Relaxed point defects in Sc2Se3 (Fddd)

Each is one defect in a periodic cell, named by the atoms that it adds and removes. Nearby atoms may have rearranged, and its site needn't be the most stable one. Unless it was free, the lattice is the bulk crystal's, which may come from another functional.

One interstitial F atom (FSc24Se36, charge +1), loosely relaxed in r2SCAN:
61
Lattice="0 -10.8794 0 0 -5.4397 11.5431 -11.5876 -5.4397 0" pbc="T T T"
Sc -10.596 -15.084 0.827
Se -2.874 -12.264 0.982
Sc -6.781 -9.509 0.986
Se -10.709 -6.9 0.955
Se -6.719 -6.83 0.993
Se -2.929 -6.763 0.977
Sc -2.938 -4.076 0.993
Se -10.483 -12.398 1.088
Se -6.866 -12.224 1.088
F -8.957 -15.564 1.933
Se -4.841 -9.502 2.843
Se -0.87 -9.546 2.791
Sc -0.975 -6.805 2.831
Sc -0.958 -12.285 2.876
Sc -4.806 -12.214 2.855
Se -8.657 -9.433 2.895
Sc -4.815 -6.799 2.89
Sc -8.67 -6.519 2.861
Se -4.827 -4.068 2.888
Se -1.005 -4.103 2.864
Sc -8.688 -12.057 3.067
Se -8.344 -14.83 4.25
Se -10.59 -17.632 4.743
Se -10.766 -12.252 4.804
Se -2.913 -12.267 4.762
Se -6.636 -12.082 4.813
Sc -6.712 -9.456 4.785
Se -6.738 -6.831 4.783
Se -2.872 -6.781 4.75
Sc -2.904 -4.08 4.774
Sc -10.894 -14.959 4.883
Se -8.622 -14.937 6.624
Sc -8.659 -17.736 6.698
Se -8.641 -9.5 6.73
Se -4.772 -14.913 6.759
Sc -4.775 -12.204 6.758
Se -4.843 -9.518 6.777
Se -1.011 -9.494 6.838
Sc -1.036 -6.776 6.751
Se -1.021 -4.092 6.752
Se -6.795 -17.675 8.643
Se -10.554 -17.636 8.604
Se -10.679 -12.256 8.627
Se -6.707 -12.247 8.65
Sc -10.631 -9.522 8.566
Sc -6.627 -14.955 8.656
Sc -2.888 -14.939 8.674
Se -2.907 -12.222 8.688
Sc -6.75 -9.525 8.657
Sc -2.976 -9.501 8.674
Se -2.905 -6.779 8.676
Sc -10.754 -14.933 8.761
Se -8.639 -14.985 10.431
Se -8.731 -9.495 10.438
Se -0.914 -14.975 10.504
Sc -8.688 -17.683 10.561
Se -4.84 -14.939 10.565
Sc -4.828 -12.231 10.577
Se -4.839 -9.538 10.572
Se -1.038 -9.505 10.555
Sc -0.993 -6.795 10.57

One interstitial F atom (FSc24Se36, atomic moments summing to 0.7 μB), loosely relaxed in r2SCAN:
61
Lattice="0 -10.8794 0 0 -5.4397 11.5431 -11.5876 -5.4397 0" pbc="T T T"
Sc -10.629 -15.115 0.809
Se -2.882 -12.255 1.011
Sc -6.766 -9.524 1.002
Se -10.777 -6.953 0.954
Se -6.674 -6.852 0.985
Se -2.919 -6.766 0.993
Sc -2.919 -4.076 0.98
Se -10.495 -12.421 1.077
Se -6.834 -12.229 1.071
F -8.923 -15.758 1.666
Se -0.804 -9.536 2.847
Sc -8.66 -6.559 2.81
Sc -0.957 -12.263 2.901
Sc -4.813 -12.216 2.872
Se -4.834 -9.507 2.88
Se -8.645 -9.423 2.901
Sc -4.812 -6.801 2.903
Sc -0.963 -6.805 2.855
Se -4.803 -4.07 2.883
Se -1.02 -4.095 2.886
Sc -8.682 -12.12 3.041
Se -8.31 -14.66 3.881
Se -10.543 -17.578 4.734
Se -2.918 -12.27 4.775
Se -10.743 -12.189 4.816
Se -6.65 -12.076 4.832
Sc -6.735 -9.433 4.792
Se -6.77 -6.778 4.77
Se -2.869 -6.785 4.761
Sc -2.922 -4.081 4.795
Sc -10.706 -14.893 4.911
Sc -8.679 -17.666 6.741
Se -8.646 -9.458 6.732
Se -8.737 -14.959 6.849
Se -4.815 -14.912 6.769
Sc -4.795 -12.211 6.761
Se -4.844 -9.521 6.783
Se -0.96 -9.486 6.824
Sc -1.018 -6.786 6.76
Se -1.041 -4.092 6.758
Sc -10.647 -9.512 8.559
Se -10.589 -17.665 8.652
Se -6.789 -17.669 8.666
Sc -6.743 -14.952 8.672
Sc -2.931 -14.954 8.67
Sc -10.659 -14.949 8.745
Se -10.688 -12.239 8.653
Se -6.716 -12.23 8.659
Se -2.911 -12.236 8.677
Sc -6.751 -9.509 8.656
Sc -2.936 -9.511 8.664
Se -2.92 -6.792 8.658
Se -8.749 -9.486 10.406
Se -0.944 -14.994 10.504
Sc -8.689 -17.689 10.581
Se -8.659 -14.997 10.569
Se -4.859 -14.937 10.556
Sc -4.819 -12.241 10.572
Se -4.822 -9.546 10.561
Se -1.041 -9.515 10.556
Sc -1.017 -6.82 10.562

One interstitial F atom (FSc48Se72, charge -1), relaxed in r2SCAN:
121
Lattice="-7.7251 -5.4397 11.5431 7.7251 -5.4397 11.5431 3.8625 10.8794 11.5431" pbc="T T T"
Sc -0.904 -1.368 2.955
Se 1.028 -1.322 4.816
Sc 0.989 1.377 4.812
Sc 2.908 -1.366 6.765
Se 2.879 1.33 6.783
Se -0.921 1.374 6.759
Se -2.943 -1.353 8.629
Se 0.945 4.047 8.623
Sc -2.902 -4.065 8.675
Sc 4.836 -4.098 8.708
Se 1.003 -1.366 8.665
Se 4.805 -1.365 8.675
Sc 0.969 1.353 8.682
Se -0.957 -4.063 10.515
Se 6.834 -4.092 10.534
Se -4.854 -4.037 10.549
Se 2.938 1.338 10.54
Se -1.008 1.358 10.53
Se 2.847 -4.047 10.565
Sc 2.901 -1.358 10.579
Se 2.799 6.841 10.556
Sc -6.736 -4.077 12.522
Sc 0.9 -4.007 12.516
Se -2.939 -1.319 12.538
Se 0.991 -1.33 12.54
Se 4.792 -1.332 12.542
Sc -2.9 1.372 12.507
Sc 4.828 1.364 12.509
Se 4.87 4.059 12.533
Se 0.895 4.227 12.537
Sc -4.831 -6.792 14.421
Se -4.842 -4.067 14.443
Se 2.828 -4.085 14.391
Sc 6.769 -1.361 14.398
Sc -0.971 -1.345 14.408
Se -1.002 1.355 14.427
Se 2.927 1.367 14.404
Se 6.729 1.365 14.417
Sc 2.884 4.113 14.371
Se 2.794 6.818 14.374
Sc -1.032 -6.751 14.477
Se 6.838 -4.054 14.456
Se -0.982 -4.029 14.46
Sc 2.891 -1.37 14.45
Sc -4.826 -1.348 14.453
Sc -0.945 4.067 14.479
Sc 6.759 4.086 14.454
Se 1.012 -6.761 16.244
Se 4.746 -6.838 16.249
Se -2.939 -6.826 16.349
Sc 0.968 -4.077 16.322
Se 0.928 -1.375 16.316
Se 8.664 -1.367 16.317
Se -2.868 -1.324 16.32
Se 4.862 -1.334 16.299
Sc -2.898 1.363 16.343
Sc 4.819 1.365 16.322
Se 1.049 4.066 16.32
Se 4.788 4.061 16.295
Sc 1.01 6.784 16.383
Sc 2.893 -6.806 18.23
Se -0.927 -4.052 18.312
Se 2.856 -4.111 18.292
Sc -0.967 -1.358 18.285
Sc 6.754 -1.373 18.264
Se -1.025 1.33 18.328
Se 6.711 1.322 18.266
Se -4.784 1.379 18.305
Se 2.911 1.38 18.283
Sc 2.905 4.079 18.273
Se -0.926 6.829 18.336
Se 2.887 6.773 18.329
Se 6.806 6.821 18.33
Sc 4.828 -4.091 20.149
Sc 8.707 1.341 20.124
Se 1.004 -6.796 20.179
Sc -2.887 -4.083 20.177
Sc 0.97 -4.085 20.214
Se -2.866 -1.364 20.205
Se 0.934 -1.357 20.196
Se 4.849 -1.392 20.169
Sc 4.801 1.336 20.175
Sc 0.954 1.365 20.164
Se -2.906 4.075 20.184
Se 0.973 4.088 20.164
Se 4.775 4.07 20.213
Se 8.737 4.077 20.211
Sc 4.834 6.787 20.184
Sc -2.93 1.357 20.26
Se 6.785 1.212 21.896
Sc 2.895 -6.788 22.101
Se -0.993 -4.051 22.086
Se 2.938 -4.098 22.069
Sc -0.962 -1.361 22.116
Sc 6.769 -1.403 22.091
Se -0.934 1.33 22.085
Se 2.844 1.41 22.068
Sc 2.834 4.111 22.096
Sc 10.669 4.074 22.129
Se 1.01 -6.821 24.081
Se 4.873 -1.383 24.085
Se 0.929 -1.327 24.085
Sc 0.961 1.37 24.054
Sc 8.439 1.548 24.094
F 6.795 2.761 24.116
Se -2.866 4.113 24.095
Se 0.947 4.055 24.086
Se 4.568 4.268 24.083
Se 8.981 4.311 24.135
Sc 6.736 3.978 25.757
Sc 2.905 -1.345 25.942
Se 2.929 -4.072 25.963
Se -0.934 1.362 25.979
Se 2.855 1.379 25.97
Se 6.731 1.215 26.312
Se 4.773 -1.405 27.871
Se 1.003 -1.329 27.855
Sc 0.966 1.358 27.894
Sc 2.9 -1.363 29.832
Se 2.855 1.329 29.865
Sc 4.843 1.361 31.714
